Relaxed crystal structures

Pd8H (F-43m), relaxed in r2SCAN:
{"group": "F-43m", "cell": {"a": 7.909}, "sites": [["H", "4a", 0, 0, 0], ["Pd", "16e", 0.1286, 0.1286, 0.1286], ["Pd", "16e", 0.625, 0.625, 0.625]]}

Y2Pd6H (Fm-3m), relaxed in r2SCAN:
{"group": "Fm-3m", "cell": {"a": 8.221}, "sites": [["H", "4a", 0, 0, 0], ["Y", "8c", 0.25, 0.25, 0.25], ["Pd", "24e", 0.2513, 0, 0]]}

Ca2Pd6B (P4/mmm), relaxed in r2SCAN:
{"group": "P4/mmm", "cell": {"a": 4.257, "c": 7.993}, "sites": [["B", "1a", 0, 0, 0], ["Pd", "2f", 0, 0.5, 0], ["Pd", "2e", 0, 0.5, 0.5], ["Pd", "2g", 0, 0, 0.2604], ["Ca", "2h", 0.5, 0.5, 0.2598]]}

Pd9B (P-31m), relaxed in PBEsol:
{"group": "P-31m", "cell": {"a": 4.838, "c": 6.878}, "sites": [["B", "1a", 0, 0, 0], ["Pd", "6k", 0.3425, 0, 0.1741], ["Pd", "1b", 0, 0, 0.5], ["Pd", "2d", "1/3", "2/3", 0.5]]}

RhPd8B (P-31m), relaxed in r2SCAN:
{"group": "P-31m", "cell": {"a": 4.861, "c": 6.963}, "sites": [["B", "1a", 0, 0, 0], ["Pd", "6k", 0.3395, 0, 0.176], ["Rh", "1b", 0, 0, 0.5], ["Pd", "2d", "1/3", "2/3", 0.5]]}

Pd6B (P2/c), relaxed in r2SCAN:
{"group": "P2/c", "cell": {"a": 6.99, "b": 5.654, "c": 4.961, "beta": 90.02}, "sites": [["B", "2e", 0, 0.1481, 0.25], ["Pd", "4g", 0.1756, 0.1241, 0.5869], ["Pd", "4g", 0.1761, 0.615, 0.576], ["Pd", "2f", 0.5, 0.1295, 0.25], ["Pd", "2f", 0.5, 0.628, 0.25]]}

Pd8B (Pmmm), relaxed in r2SCAN:
{"group": "Pmmm", "cell": {"a": 7.75, "b": 5.726, "c": 2.887}, "sites": [["B", "1a", 0, 0, 0], ["Pd", "2i", 0.2633, 0, 0], ["Pd", "2n", 0, 0.2614, 0.5], ["Pd", "2k", 0.2573, 0.5, 0], ["Pd", "2p", 0.5, 0.2552, 0.5]]}

Sr2Pd6B (Fm-3m), relaxed in PBEsol:
{"group": "Fm-3m", "cell": {"a": 8.41}, "sites": [["B", "4a", 0, 0, 0], ["Sr", "8c", 0.25, 0.25, 0.25], ["Pd", "24e", 0.2547, 0, 0]]}

Ca2Pd6BH (Fm-3m), relaxed in r2SCAN:
{"group": "Fm-3m", "cell": {"a": 8.362}, "sites": [["B", "4a", 0, 0, 0], ["H", "4b", 0.5, 0.5, 0.5], ["Ca", "8c", 0.25, 0.25, 0.25], ["Pd", "24e", 0.2541, 0, 0]]}

Pd9B (Cm), relaxed in r2SCAN:
{"group": "Cm", "cell": {"a": 4.855, "b": 8.415, "c": 7.211, "beta": 103.06}, "sites": [["B", "2a", 0, 0, 0], ["Pd", "2a", 0.3984, 0, 0.1719], ["Pd", "4b", 0.8865, 0.1708, 0.1714], ["Pd", "2a", 0.6025, 0, 0.8236], ["Pd", "4b", 0.1114, 0.1692, 0.8238], ["Pd", "2a", 0.1642, 0, 0.4958], ["Pd", "4b", 0.166, 0.3336, 0.497]]}

Pd9B (P-1), relaxed in r2SCAN:
{"group": "P-1", "cell": {"a": 4.886, "b": 4.873, "c": 6.321, "alpha": 82.73, "beta": 104.85, "gamma": 99.42}, "sites": [["B", "1a", 0, 0, 0], ["Pd", "2i", 0.9411, 0.1127, 0.287], ["Pd", "2i", 0.3997, 0.228, 0.0579], ["Pd", "2i", 0.8299, 0.3428, 0.8238], ["Pd", "2i", 0.2809, 0.4456, 0.6094], ["Pd", "1f", 0.5, 0, 0.5]]}

Pd9B (R-3), relaxed in r2SCAN:
{"group": "R-3", "cell": {"a": 4.879, "c": 20.815}, "sites": [["B", "3a", 0, 0, 0], ["Pd", "18f", 0.3414, 0.0002, 0.0579], ["Pd", "6c", 0, 0, 0.1664], ["Pd", "3b", 0, 0, 0.5]]}
